Relaxed crystal structures

Li2ZnCl4 (Pnma), relaxed in r2SCAN+rVV10:
{"group": "Pnma", "cell": {"a": 12.585, "b": 7.302, "c": 6.048}, "sites": [["Li", "4a", 0, 0, 0], ["Li", "4c", 0.2326, 0.25, 0.4951], ["Zn", "4c", 0.4114, 0.25, 0.9167], ["Cl", "4c", 0.0755, 0.25, 0.7464], ["Cl", "4c", 0.4114, 0.25, 0.285], ["Cl", "8d", 0.1663, 0.5052, 0.2497]]}

Li2ZnBr4 (Pnma), relaxed in r2SCAN+rVV10:
{"group": "Pnma", "cell": {"a": 13.447, "b": 7.781, "c": 6.418}, "sites": [["Li", "4a", 0, 0, 0], ["Li", "4c", 0.2346, 0.25, 0.501], ["Zn", "4c", 0.413, 0.25, 0.091], ["Br", "4c", 0.0768, 0.25, 0.25], ["Br", "4c", 0.4113, 0.25, 0.7212], ["Br", "8d", 0.1668, 0.5051, 0.7524]]}

Na2ZnBr4 (Pnma), relaxed in r2SCANh:
{"group": "Pnma", "cell": {"a": 14.479, "b": 8.511, "c": 6.75}, "sites": [["Na", "4a", 0, 0, 0], ["Na", "4c", 0.2312, 0.25, 0.4905], ["Zn", "4c", 0.4095, 0.25, 0.905], ["Br", "4c", 0.0642, 0.25, 0.7359], ["Br", "4c", 0.4086, 0.25, 0.2584], ["Br", "8d", 0.1663, 0.5247, 0.2561]]}
